Relaxed structures from a DFT study of interstitial Na in B4C (Cm)

They can include metastable forms and reference structures, such as a clean host or a free molecule. Learned potentials proposed many of the starting structures, and made any amorphous part.

A periodic cell (B252C63Na, charge -1), relaxed in r2SCAN:
316
Lattice="1.4589 0 13.2618 -10.6971 -8.391 -4.4211 10.6971 -8.391 4.4211" pbc="T T T"
B -8.335 -9.311 -3.06
B -8.318 -7.502 -3.068
B -5.378 -9.764 -2.151
B -5.377 -7.014 -2.139
B -4.501 -11.185 -1.635
B -8.892 -8.408 -1.626
B -4.495 -5.592 -1.626
B -6.302 -11.195 -1.531
B -6.296 -5.593 -1.507
C -5.252 -8.391 -1.319
B -2.203 -5.587 -0.86
B -2.21 -11.185 -0.845
B -6.598 -8.399 -0.844
C -3.551 -11.184 -0.345
C -7.936 -8.4 -0.34
C -3.538 -5.589 -0.339
B 0.001 -16.779 0.005
C -2.632 -13.98 -0.025
B 0.005 -11.185 0.011
B -4.374 -8.388 -0.003
C -2.638 -8.387 -0.024
C -2.642 -2.779 -0.031
B 0.928 -4.132 0.42
B 0.875 -15.346 0.531
B 0.876 -12.621 0.534
B -3.498 -12.543 0.52
B -7.902 -9.775 0.503
B -3.501 -9.823 0.52
B 0.874 -9.744 0.533
B -7.878 -7.041 0.526
B -3.495 -6.951 0.525
B 0.884 -7.019 0.473
B -3.485 -4.226 0.527
B 0.865 -1.434 0.534
B 2.43 -4.673 1.249
B -1.986 -14.878 1.341
B -1.99 -13.077 1.344
B -6.381 -10.295 1.327
B -1.992 -9.286 1.346
B -1.986 -7.479 1.343
B -6.364 -6.502 1.344
B 2.404 -6.487 1.275
B -0.528 -4.622 1.287
B -1.971 -3.662 1.325
B -1.994 -1.875 1.343
B -0.569 -15.869 1.435
B -0.567 -12.09 1.441
B 2.383 -12.081 1.355
B -0.57 -10.273 1.44
B 2.383 -10.277 1.355
B -4.951 -9.301 1.422
B -4.94 -7.48 1.429
B -0.562 -6.464 1.373
B -0.577 -0.901 1.437
B 1.032 -4.101 2.143
B 0.961 -6.984 2.188
B 0.944 -15.366 2.278
B -3.43 -12.557 2.268
B 0.949 -12.607 2.282
B 5.32 -12.561 2.28
B -7.815 -9.777 2.255
B -3.433 -9.813 2.268
B 5.328 -9.81 2.271
B 0.941 -9.748 2.288
B -7.799 -7.024 2.273
B -3.42 -6.96 2.278
B 5.327 -6.965 2.265
B -3.405 -4.216 2.278
B 5.334 -4.215 2.258
B 0.895 -1.456 2.312
B 1.887 -5.54 2.655
B 0.005 -5.409 2.698
B -2.551 -13.978 2.786
B 1.822 -11.181 2.8
B -2.564 -8.396 2.799
B 6.201 -8.385 2.787
B -2.55 -2.766 2.807
B 0.027 -11.187 2.915
B -4.356 -8.388 2.895
B 4.404 -8.39 2.899
C 1.081 -13.985 3.104
C -3.295 -11.187 3.1
C 5.456 -11.182 3.099
C -7.677 -8.403 3.089
C 1.043 -8.35 3.114
C -3.262 -5.593 3.112
C 5.483 -5.59 3.083
C 0.944 -2.84 3.096
B -0.263 -13.993 3.576
B -4.641 -11.182 3.566
B 4.116 -11.205 3.575
B -9.021 -8.396 3.562
B -0.32 -8.414 3.6
B 8.491 -8.394 3.58
B -4.596 -5.587 3.608
B 4.146 -5.589 3.551
B -0.429 -3.302 3.682
C 2.807 -5.602 4.041
C -1.603 -13.979 4.075
C -5.983 -11.186 4.064
C 2.779 -11.205 4.084
C -1.651 -8.448 4.104
C 7.148 -8.385 4.076
C -5.957 -5.595 4.078
C -0.648 -4.856 4.082
C -1.706 -2.656 4.135
B 1.95 -13.992 4.425
C 3.682 -13.993 4.402
B -2.429 -11.203 4.427
C -0.691 -11.205 4.407
B 6.328 -11.185 4.419
B -6.808 -8.394 4.413
C -5.075 -8.394 4.388
C 3.688 -8.415 4.402
Na 0.825 -6.379 4.354
B -2.253 -5.58 4.376
B 6.335 -5.59 4.414
B 1.874 -2.82 4.385
C 3.653 -2.804 4.374
B 1.959 -8.43 4.45
B -1.552 -12.634 4.946
B -5.931 -9.828 4.937
B 7.194 -9.745 4.942
B -5.935 -6.955 4.937
B 7.204 -7.026 4.941
B 2.809 -4.228 4.922
B 2.827 -12.561 4.951
B 2.837 -9.857 4.955
B -1.555 -9.786 4.957
B 2.881 -6.996 4.961
B -1.721 -3.992 4.963
B -1.53 -7.132 5.071
B -4.428 -7.488 5.738
B -0.086 -4.711 5.705
B 4.32 -3.701 5.749
B -0.047 -15.873 5.769
B 4.339 -13.094 5.767
B -0.043 -12.106 5.77
B -0.043 -10.313 5.778
B -7.376 -9.299 5.845
B -4.418 -9.293 5.761
B 4.348 -9.312 5.77
B -7.376 -7.484 5.849
B 4.353 -7.506 5.779
B -2.984 -6.538 5.819
B 5.763 -6.5 5.848
B 5.751 -4.682 5.842
B 1.355 -1.899 5.839
B -0.057 -0.89 5.762
B 1.38 -14.895 5.859
B 1.384 -13.085 5.861
B -2.996 -12.111 5.854
B 5.765 -12.102 5.852
B -2.998 -10.298 5.864
B 5.76 -10.286 5.85
B 1.405 -9.358 5.88
B -3.019 -4.716 5.873
B 1.354 -3.724 5.864
B 1.373 -7.601 6.027
B -0.169 -6.769 6.059
B -1.481 -12.623 6.698
B 2.904 -12.579 6.7
B 2.93 -9.851 6.708
B -5.854 -9.809 6.686
B -1.48 -9.797 6.706
B 7.266 -9.756 6.69
B -5.859 -6.967 6.686
B 2.915 -6.998 6.717
B 7.274 -7.009 6.688
B -1.499 -4.173 6.686
B 2.886 -4.232 6.677
B -1.626 -7.077 6.818
B 3.785 -13.995 7.214
B -0.604 -11.209 7.218
B -4.983 -8.381 7.205
B 3.806 -8.418 7.224
B -0.636 -5.635 7.219
B 3.76 -2.804 7.196
B 1.983 -13.994 7.33
B -2.4 -11.203 7.325
B 6.352 -11.191 7.32
B -6.781 -8.388 7.323
B 10.71 -8.396 7.333
B -2.44 -5.592 7.345
B 6.349 -5.59 7.314
B 1.963 -2.804 7.309
B 2.025 -8.449 7.374
C -1.341 -13.983 7.532
C -5.708 -11.189 7.504
C 3.039 -11.214 7.532
C 7.406 -8.374 7.514
C -5.734 -5.598 7.525
C 3.013 -5.609 7.515
C -1.36 -2.784 7.518
C -1.37 -8.491 7.594
B 1.692 -11.205 8.002
B -2.706 -8.354 8.017
B 6.075 -8.402 8.006
B 1.659 -5.585 7.972
C 0.351 -11.196 8.506
C -4.055 -8.374 8.506
C 4.74 -8.406 8.515
C 0.331 -5.58 8.506
B -0.474 -13.982 8.847
C 1.259 -13.986 8.824
B -4.841 -11.178 8.826
C -3.114 -11.179 8.813
C 5.632 -11.192 8.824
C -7.506 -8.39 8.822
C 1.269 -8.414 8.837
C 9.994 -8.369 8.826
C -3.151 -5.581 8.826
B 3.891 -5.597 8.829
C 5.627 -5.596 8.802
B -0.492 -2.786 8.832
C 1.245 -2.79 8.803
B 3.902 -11.199 8.854
B -0.471 -8.416 8.862
B 8.256 -8.349 8.854
B -4.875 -5.593 8.855
B -3.966 -12.617 9.348
B 4.768 -4.157 9.347
B 0.395 -15.419 9.368
B 0.401 -12.552 9.373
B 4.771 -12.63 9.373
B 0.398 -9.842 9.381
B 4.773 -9.763 9.377
B 9.121 -9.755 9.356
B -3.99 -9.735 9.362
B -4.004 -7.024 9.377
B 0.395 -6.96 9.355
B 4.775 -7.033 9.356
B 9.141 -6.936 9.371
B -4.001 -4.156 9.376
B 0.383 -4.221 9.357
B 0.386 -1.353 9.355
B 1.902 -14.886 10.191
B 1.905 -13.086 10.195
B -2.467 -12.08 10.181
B 6.275 -12.102 10.199
B -2.476 -10.281 10.185
B 6.282 -10.289 10.195
B 1.903 -9.302 10.199
B 1.904 -7.498 10.184
B -2.485 -6.494 10.187
B 6.278 -6.484 10.177
B -2.485 -4.691 10.185
B 6.275 -4.693 10.171
B 1.896 -3.687 10.169
B 1.894 -1.889 10.167
B -1.049 -14.89 10.275
B -1.046 -13.072 10.277
B 3.327 -12.101 10.283
B -5.434 -10.282 10.266
B 3.326 -10.287 10.284
B -1.046 -9.308 10.29
B 7.69 -9.265 10.287
B -1.052 -7.489 10.271
B 7.696 -7.455 10.285
B -5.44 -6.504 10.29
B 3.329 -6.508 10.258
B 3.323 -4.682 10.254
B -1.061 -3.695 10.266
B -1.055 -1.88 10.268
B 0.464 -15.406 11.117
B 0.469 -12.563 11.122
B 4.837 -12.614 11.123
B 0.466 -9.818 11.129
B 4.843 -9.771 11.121
B 9.206 -9.795 11.111
B 0.463 -6.971 11.097
B 4.848 -7.016 11.099
B 9.216 -6.957 11.121
B 0.457 -4.206 11.095
B 4.844 -4.168 11.095
B 0.461 -1.365 11.104
B 1.342 -13.986 11.64
B 5.716 -11.194 11.64
B 1.339 -8.393 11.631
B 10.086 -8.382 11.632
B 5.717 -5.59 11.616
B 1.335 -2.783 11.608
B -0.455 -13.984 11.746
B -0.455 -8.391 11.749
B 8.292 -8.379 11.748
B 3.929 -5.597 11.704
B -0.461 -2.788 11.737
B 3.92 -11.19 11.754
C 4.975 -8.386 11.935
C 0.589 -5.59 11.895
C 0.596 -11.191 11.953
B 3.622 -13.989 12.423
B 7.997 -11.201 12.405
B 3.63 -8.396 12.404
B 8.007 -5.598 12.406
B 3.642 -2.754 12.376
C 2.287 -13.98 12.933
C 6.663 -11.191 12.931
C 2.292 -8.397 12.912
C 11.038 -8.381 12.92
C 6.667 -5.592 12.908
C 2.302 -2.754 12.868
C 3.195 -11.183 13.248
C 7.574 -8.389 13.237
B 1.482 -5.577 13.186
C 3.217 -5.588 13.164
B 5.845 -8.393 13.256
B 6.714 -9.83 13.785
B 6.716 -6.953 13.777
B 8.222 -9.286 14.603
B 8.222 -7.487 14.602
B 5.258 -13.074 14.709
B 5.271 -9.296 14.693
B 5.272 -7.481 14.678
B 5.294 -3.702 14.659
C 11.29 -8.388 16.361

A periodic cell (B252C63Na, net moment 1 μB), relaxed in r2SCAN with forces of up to 0.13 eV/Å left:
316
Lattice="1.4589 0 13.2618 -10.6971 -8.391 -4.4211 10.6971 -8.391 4.4211" pbc="T T T"
B -8.297 -9.277 -3.109
B -8.312 -7.494 -3.073
B -5.279 -12.62 -2.174
B -5.28 -9.757 -2.174
B -5.366 -7.021 -2.144
B -4.36 -11.188 -1.67
B -8.881 -8.412 -1.635
B -4.493 -5.596 -1.628
B -6.034 -11.19 -1.466
B -6.291 -5.603 -1.517
C -5.234 -8.398 -1.323
B -2.148 -11.188 -0.829
B -6.582 -8.418 -0.836
B -2.209 -5.592 -0.847
C -3.485 -11.188 -0.331
C -7.928 -8.44 -0.343
C -3.546 -5.593 -0.337
C -2.631 -13.983 -0.028
C -6.79 -11.19 0.028
B -4.364 -8.393 0.001
C -2.631 -8.392 -0.028
C -2.646 -2.797 -0.016
B 0.878 -15.344 0.521
B -3.486 -12.551 0.524
B 0.887 -12.625 0.523
B -7.919 -9.856 0.487
B -3.486 -9.826 0.524
B 0.887 -9.751 0.523
B -7.876 -7.059 0.52
B -3.493 -6.955 0.523
B 0.879 -7.031 0.521
B -3.507 -4.231 0.527
B 0.862 -4.155 0.519
B 0.861 -1.438 0.518
B -1.985 -14.881 1.339
B -1.98 -13.086 1.343
B 2.394 -12.089 1.345
B 2.394 -10.286 1.346
B -1.979 -9.289 1.343
B -1.985 -7.494 1.339
B -6.364 -6.507 1.337
B 2.386 -6.489 1.348
B 2.4 -4.705 1.316
B -0.569 -15.861 1.421
B -0.558 -12.097 1.427
B -6.336 -10.293 1.363
B -0.558 -10.279 1.427
B -4.93 -9.297 1.444
B -4.935 -7.485 1.431
B -0.569 -6.515 1.421
B -0.596 -4.707 1.414
B -2.002 -3.697 1.356
B -2.003 -1.896 1.356
B -0.596 -0.887 1.413
B 0.948 -15.363 2.272
B -3.413 -12.563 2.273
B 0.957 -12.611 2.27
B 5.326 -12.566 2.275
B -7.8 -9.77 2.253
B -3.412 -9.813 2.273
B 0.957 -9.764 2.271
B 5.326 -9.81 2.275
B -7.798 -7.028 2.268
B -3.42 -6.967 2.273
B 0.949 -7.012 2.272
B 5.331 -6.964 2.277
B -3.446 -4.219 2.274
B 0.841 -4.183 2.273
B 0.839 -1.41 2.272
Na 2.621 -2.788 2.688
B -2.541 -13.987 2.788
B 1.831 -11.188 2.789
B -2.541 -8.389 2.788
B 6.204 -8.389 2.793
B 1.816 -5.573 2.788
B -2.596 -2.797 2.808
B 0.035 -11.188 2.896
B -4.336 -8.391 2.903
B 4.407 -8.383 2.904
B 0.006 -5.606 2.901
C 1.083 -13.988 3.094
C -3.295 -11.188 3.095
C 5.453 -11.188 3.095
C -7.666 -8.398 3.094
C 1.083 -8.387 3.094
C -3.304 -5.594 3.103
C 5.463 -5.587 3.098
C 0.746 -2.796 3.085
B -4.652 -11.188 3.542
B -0.258 -13.988 3.577
B 4.112 -11.188 3.578
B -9.014 -8.406 3.557
B -0.258 -8.387 3.576
B 8.487 -8.393 3.573
B -4.647 -5.595 3.574
B 4.115 -5.566 3.585
B -0.44 -2.798 3.822
C -1.596 -13.988 4.08
C -5.977 -11.189 4.088
C 2.774 -11.188 4.083
C -1.596 -8.388 4.08
C 7.151 -8.393 4.084
C -5.984 -5.596 4.081
C 2.769 -5.545 4.08
C -1.803 -2.797 4.177
B 1.954 -14 4.415
C 3.683 -14 4.39
B -2.423 -11.188 4.413
C -0.686 -11.188 4.383
B 6.315 -11.188 4.42
B -6.799 -8.396 4.416
C -5.065 -8.395 4.394
B 1.954 -8.376 4.415
C 3.683 -8.376 4.391
B -2.446 -5.603 4.435
C -0.716 -5.594 4.403
B 6.333 -5.592 4.422
B 1.499 -2.796 4.528
B -1.543 -12.623 4.934
B 2.823 -12.557 4.939
B -5.925 -9.832 4.944
B -1.543 -9.753 4.935
B 2.823 -9.819 4.939
B 7.19 -9.754 4.948
B -5.928 -6.959 4.942
B -1.561 -7.033 4.949
B 7.204 -7.031 4.944
B 2.821 -6.926 4.942
B 2.778 -4.129 4.908
B -1.617 -4.163 4.988
B -0.029 -12.089 5.747
B -0.03 -10.287 5.748
B -0.057 -15.882 5.77
B 1.379 -14.907 5.849
B 1.385 -13.086 5.844
B 4.329 -13.095 5.754
B -2.983 -12.097 5.847
B 5.74 -12.099 5.846
B -2.984 -10.28 5.847
B 5.739 -10.278 5.846
B -4.415 -9.296 5.763
B 1.385 -9.29 5.844
B 4.33 -9.28 5.754
B -4.423 -7.5 5.762
B 1.379 -7.47 5.85
B 4.333 -7.478 5.758
B -0.057 -6.494 5.769
B -0.08 -4.705 5.796
B 4.361 -3.693 5.784
B -0.079 -0.889 5.796
B -7.369 -9.304 5.853
B -7.367 -7.489 5.852
B -3.007 -6.522 5.865
B 5.763 -6.501 5.852
B -3.027 -4.713 5.885
B 5.767 -4.689 5.865
B 1.328 -3.725 5.92
B 1.327 -1.869 5.921
B -1.458 -12.608 6.679
B 2.9 -12.569 6.686
B -5.852 -9.815 6.692
B -1.459 -9.768 6.679
B 2.9 -9.807 6.686
B 7.25 -9.766 6.695
B -5.853 -6.971 6.692
B -1.486 -7.027 6.699
B 2.898 -6.958 6.69
B 7.277 -7.018 6.694
B -1.508 -4.183 6.72
B 2.897 -4.215 6.675
B 3.773 -13.993 7.204
B -0.579 -11.188 7.193
B -4.977 -8.393 7.209
B 3.773 -8.384 7.204
B -0.624 -5.604 7.228
B 3.768 -2.797 7.222
B 1.982 -13.993 7.317
B -2.363 -11.189 7.3
B 6.319 -11.188 7.315
B -6.775 -8.395 7.323
B 1.982 -8.384 7.317
B 10.702 -8.379 7.321
B -2.415 -5.612 7.343
B 6.361 -5.595 7.325
B 1.963 -2.797 7.342
C -1.321 -13.972 7.513
C -5.709 -11.188 7.522
C 3.037 -11.188 7.507
C -1.321 -8.404 7.513
C 7.393 -8.39 7.525
C -5.721 -5.597 7.518
C 3.031 -5.587 7.516
C -1.366 -2.797 7.537
B 1.697 -11.188 7.982
B -2.668 -8.368 7.965
B 6.05 -8.389 7.995
B 1.684 -5.579 7.979
C 0.362 -11.188 8.492
C -4.003 -8.374 8.479
C 4.713 -8.389 8.503
C 0.347 -5.591 8.499
B -0.454 -13.987 8.832
C 1.272 -13.993 8.811
B -4.778 -11.188 8.797
C -3.051 -11.188 8.783
B 3.894 -11.188 8.839
C 5.622 -11.188 8.818
C -7.505 -8.395 8.812
B -0.455 -8.39 8.832
C 1.272 -8.383 8.811
C 9.98 -8.391 8.824
B -4.858 -5.599 8.844
C -3.127 -5.6 8.827
B 3.898 -5.59 8.837
C 5.632 -5.59 8.816
B -0.485 -2.798 8.85
C 1.254 -2.797 8.826
B 8.251 -8.383 8.856
B -3.901 -12.637 9.328
B -3.899 -9.739 9.327
B 0.406 -15.427 9.36
B 0.421 -12.553 9.355
B 4.765 -12.625 9.366
B 0.421 -9.823 9.355
B 4.765 -9.752 9.366
B 9.081 -9.822 9.409
B -3.978 -7.032 9.367
B 4.769 -7.026 9.364
B 9.136 -6.952 9.37
B 0.406 -6.95 9.361
B -3.988 -4.161 9.37
B 0.392 -4.232 9.368
B 4.772 -4.154 9.365
B 0.391 -1.363 9.367
B -2.397 -12.09 10.145
B -2.397 -10.286 10.145
B 1.914 -14.892 10.181
B 1.918 -13.093 10.18
B 6.27 -12.092 10.194
B 6.269 -10.284 10.194
B -5.293 -10.239 10.183
B 1.919 -9.282 10.18
B 1.913 -7.483 10.182
B -2.469 -6.497 10.189
B 6.275 -6.484 10.184
B -2.476 -4.695 10.19
B 6.282 -4.689 10.184
B 1.901 -3.697 10.189
B 1.9 -1.897 10.189
B -1.038 -14.892 10.265
B -1.01 -13.081 10.257
B 3.326 -12.097 10.273
B 3.326 -10.28 10.273
B -1.009 -9.296 10.257
B 7.671 -9.273 10.306
B -1.039 -7.485 10.266
B 7.69 -7.464 10.287
B -5.426 -6.512 10.276
B 3.33 -6.497 10.273
B 3.327 -4.682 10.274
B -1.053 -3.707 10.278
B -1.054 -1.889 10.279
B 0.473 -15.407 11.107
B 0.49 -12.566 11.105
B 4.837 -12.61 11.116
B 0.49 -9.81 11.105
B 4.837 -9.766 11.116
B 9.19 -9.802 11.142
B 0.472 -6.969 11.108
B 4.844 -7.014 11.113
B 9.21 -6.958 11.121
B 0.463 -4.22 11.116
B 4.844 -4.17 11.114
B 0.462 -1.373 11.116
B 1.354 -13.989 11.627
B 5.71 -11.188 11.637
B 1.354 -8.387 11.627
B 10.073 -8.381 11.649
B 5.72 -5.592 11.63
B 1.336 -2.797 11.631
B -0.443 -13.984 11.739
B 3.917 -11.188 11.745
B -0.443 -8.393 11.739
B 3.922 -5.591 11.744
B 8.282 -8.374 11.764
B -0.46 -2.797 11.753
C 0.634 -11.188 11.92
C 4.976 -8.388 11.939
C 0.591 -5.599 11.934
B 3.634 -13.985 12.413
B 7.991 -11.188 12.435
B 3.634 -8.39 12.414
B 8.029 -5.616 12.387
B 3.639 -2.797 12.409
C 2.297 -13.985 12.921
C 6.652 -11.188 12.932
C 2.298 -8.391 12.922
C 11.044 -8.394 12.921
C 6.694 -5.612 12.901
C 2.292 -2.797 12.915
C 3.208 -11.188 13.239
C 7.571 -8.385 13.248
C 3.193 -5.589 13.234
B 1.456 -16.775 13.252
B 1.481 -11.188 13.257
B 5.839 -8.387 13.265
B 1.457 -5.601 13.253
B 6.71 -9.824 13.791
B 6.719 -6.953 13.789
B 8.222 -9.29 14.611
B 8.227 -7.487 14.61
B 5.404 -3.744 14.607
B 5.269 -13.084 14.698
B 5.27 -9.293 14.698
B 5.271 -7.474 14.697
C 11.288 -8.386 16.354

A periodic cell (B96C24Na, charge +1), relaxed in HSE06:
121
Lattice="-4.8622 0 8.8409 -8.7521 -5.594 -0.0004 8.7521 -5.594 0.0004" pbc="T T T"
B 0.874 -9.757 0.519
B -3.506 -6.964 0.52
B 0.876 -7.039 0.518
B 5.237 -6.958 0.514
B -3.514 -4.244 0.512
B 0.884 -4.172 0.512
B 5.248 -4.238 0.52
B 0.886 -1.436 0.511
B -1.994 -9.301 1.338
B -1.994 -7.498 1.336
B -6.36 -6.491 1.325
B 2.38 -6.506 1.335
B -6.372 -4.699 1.333
B 2.392 -4.714 1.324
B -1.993 -3.712 1.296
B -1.992 -1.899 1.294
B -0.565 -10.291 1.427
B -4.943 -7.489 1.424
B 3.803 -7.488 1.417
B -0.565 -6.504 1.428
B -0.56 -4.689 1.417
B -4.95 -3.712 1.418
B 3.809 -3.711 1.426
B -0.56 -0.917 1.418
B 0.947 -9.772 2.265
B -3.431 -6.975 2.266
B 0.948 -7.023 2.263
B 5.332 -6.98 2.26
B -3.42 -4.221 2.258
B 0.974 -4.185 2.251
B 5.322 -4.226 2.265
B 0.975 -1.422 2.25
B -2.455 -2.804 2.696
B -2.558 -8.397 2.783
B -6.924 -5.595 2.782
B 1.828 -5.606 2.782
B -4.346 -8.398 2.903
B -8.718 -5.599 2.897
B 0.035 -5.603 2.897
B -4.41 -2.804 2.855
C 1.243 -2.803 3.035
C 1.05 -8.397 3.085
C -3.301 -5.592 3.09
C 5.451 -5.608 3.09
B -0.088 -2.802 3.44
B -0.297 -8.397 3.549
B -4.65 -5.606 3.566
B 4.102 -5.595 3.565
C -1.4 -2.803 3.974
C -1.623 -8.398 4.083
C -5.988 -5.596 4.083
C 2.764 -5.604 4.083
B -6.759 -8.399 4.412
C -5.049 -8.398 4.405
B 1.887 -8.399 4.423
C -9.44 -5.584 4.389
B -2.43 -5.6 4.413
C -0.688 -5.616 4.39
C -5.219 -2.801 4.389
B -2.43 -0.01 4.413
Na -3.159 -2.81 4.731
B -1.566 -9.758 4.938
B -5.92 -6.961 4.944
B -1.565 -7.039 4.937
B -1.445 -4.195 4.897
B 2.835 -4.241 4.944
B -1.444 -1.414 4.897
B 2.756 -6.951 4.96
B -5.992 -4.25 4.959
B -2.999 -10.282 5.848
B -4.419 -9.299 5.767
B -7.363 -7.49 5.842
B -4.419 -7.501 5.764
B -8.777 -6.489 5.772
B -0.071 -6.509 5.768
B -8.823 -4.697 5.766
B -0.025 -4.716 5.771
B 1.39 -3.711 5.844
B 1.322 -7.494 5.862
B -2.999 -6.513 5.85
B -3.021 -4.734 5.885
B -4.558 -3.778 5.883
B -7.43 -3.707 5.862
B -4.56 -1.836 5.876
B -3.021 -0.876 5.883
B -1.49 -9.77 6.688
B -5.859 -6.978 6.69
B -1.49 -7.026 6.687
B 2.805 -6.963 6.729
B -5.948 -4.238 6.728
B -1.478 -4.176 6.677
B 2.894 -4.224 6.69
B -1.477 -1.432 6.676
B -4.983 -8.397 7.209
B -9.367 -5.599 7.207
B -0.615 -5.601 7.208
B -6.779 -8.399 7.317
B -11.154 -5.596 7.322
B -2.401 -5.608 7.323
B -6.848 -2.804 7.333
B -5.055 -2.803 7.257
C -1.365 -8.398 7.51
C -5.748 -5.618 7.533
C 3.003 -5.584 7.534
C -1.359 -2.804 7.508
B -2.709 -8.398 7.99
B -7.088 -5.624 8.012
B 1.663 -5.577 8.013
B -2.704 -2.804 8
C -4.045 -8.397 8.503
C -8.433 -5.602 8.5
C 0.319 -5.6 8.501
C -4.05 -2.803 8.499
C -7.506 -8.397 8.81
B -0.496 -8.399 8.829
C -11.879 -5.593 8.807
B -4.854 -5.604 8.834
C -3.127 -5.607 8.808
C -7.543 -2.803 8.801
B -0.482 -2.805 8.833
B -4.854 -0.006 8.834

A periodic cell (B96C24Na, net moment 1 μB), relaxed in HSE06:
121
Lattice="-4.8622 0 8.8409 -8.7521 -5.594 -0.0004 8.7521 -5.594 0.0004" pbc="T T T"
B 0.889 -9.75 0.512
B 0.891 -7.031 0.512
B 5.253 -6.959 0.52
B -3.422 -6.941 0.484
B -3.498 -4.227 0.519
B 0.862 -4.157 0.513
B 5.332 -4.246 0.485
B 0.862 -1.436 0.511
B -1.927 -9.287 1.303
B -1.927 -7.495 1.301
B -4.811 -7.441 1.339
B -6.357 -6.481 1.308
B 2.384 -6.487 1.341
B -6.368 -4.701 1.338
B 2.396 -4.704 1.315
B 3.943 -3.741 1.347
B -2.001 -1.899 1.349
B -0.54 -10.27 1.402
B 3.801 -7.479 1.419
B -0.54 -6.508 1.403
B -0.591 -4.708 1.402
B -4.951 -3.705 1.421
B -2.001 -3.697 1.352
B -0.592 -0.881 1.403
B -3.34 -9.824 2.243
B -3.344 -6.957 2.245
B 0.956 -9.768 2.263
B 0.957 -7.011 2.262
B 5.309 -6.968 2.269
B -3.442 -4.218 2.267
B 0.84 -4.183 2.268
B 0.839 -1.408 2.264
Na 2.612 -2.783 2.668
B -2.43 -8.389 2.751
B -6.938 -5.612 2.78
B 1.815 -5.573 2.783
B -2.592 -2.795 2.802
B -4.104 -8.393 2.944
B -8.745 -5.579 2.891
B 0.008 -5.607 2.893
B -4.373 -2.796 2.887
C 1.104 -8.389 3.076
C -3.297 -5.597 3.094
C 5.455 -5.589 3.094
C 0.747 -2.794 3.076
B -0.219 -8.39 3.593
B -4.646 -5.614 3.575
B 4.106 -5.572 3.576
B -0.429 -2.799 3.832
C -1.558 -8.39 4.091
C -5.991 -5.634 4.075
C 2.763 -5.553 4.078
C -1.799 -2.797 4.168
B -2.44 -11.183 4.429
C -4.862 -8.392 4.435
C -9.469 -5.593 4.395
B -2.441 -5.6 4.43
C -0.717 -5.593 4.397
B -6.795 -2.798 4.41
C -5.08 -2.796 4.387
B 1.508 -2.799 4.512
B -1.558 -9.754 4.946
B -5.973 -7.059 4.896
B -1.555 -7.027 4.946
B 2.813 -6.938 4.936
B -5.938 -4.25 4.934
B 2.78 -4.129 4.894
B -1.611 -4.161 4.98
B -1.606 -1.433 4.979
B -4.397 -9.282 5.769
B -4.395 -7.504 5.769
B 1.371 -7.479 5.843
B -8.827 -6.487 5.786
B -0.059 -6.49 5.762
B -8.812 -4.699 5.76
B -0.076 -4.702 5.783
B -7.381 -3.707 5.843
B -4.437 -3.702 5.757
B -4.436 -1.896 5.755
B -2.998 -10.272 5.868
B -7.415 -7.464 5.905
B -2.997 -6.508 5.872
B -3.021 -4.705 5.875
B 1.335 -3.721 5.905
B -3.02 -0.888 5.876
B -1.484 -9.76 6.694
B -5.848 -6.973 6.656
B -1.482 -7.02 6.694
B 2.888 -6.967 6.683
B -5.864 -4.221 6.68
B -1.501 -4.179 6.712
B 2.903 -4.215 6.656
B -1.5 -1.413 6.711
B -4.977 -8.39 7.204
B -9.368 -5.584 7.218
B -0.616 -5.601 7.218
B -4.994 -2.797 7.199
B -6.762 -8.391 7.316
B -11.157 -5.584 7.335
B -2.404 -5.604 7.336
B -6.787 -2.797 7.323
C -1.344 -8.389 7.51
C -5.706 -5.602 7.491
C 3.049 -5.584 7.49
C -1.343 -2.796 7.529
B -2.708 -8.391 7.932
B -7.054 -5.578 7.945
B 1.701 -5.609 7.943
B -2.693 -2.796 7.988
C -4.028 -8.391 8.496
C -8.385 -5.573 8.479
C 0.369 -5.612 8.478
C -4.042 -2.796 8.487
B -4.851 -11.181 8.817
B -9.159 -8.392 8.799
C -7.439 -8.39 8.792
B -0.491 -8.391 8.836
C -11.878 -5.593 8.815
B -4.851 -5.602 8.818
C -3.127 -5.591 8.816
C -7.51 -2.795 8.822
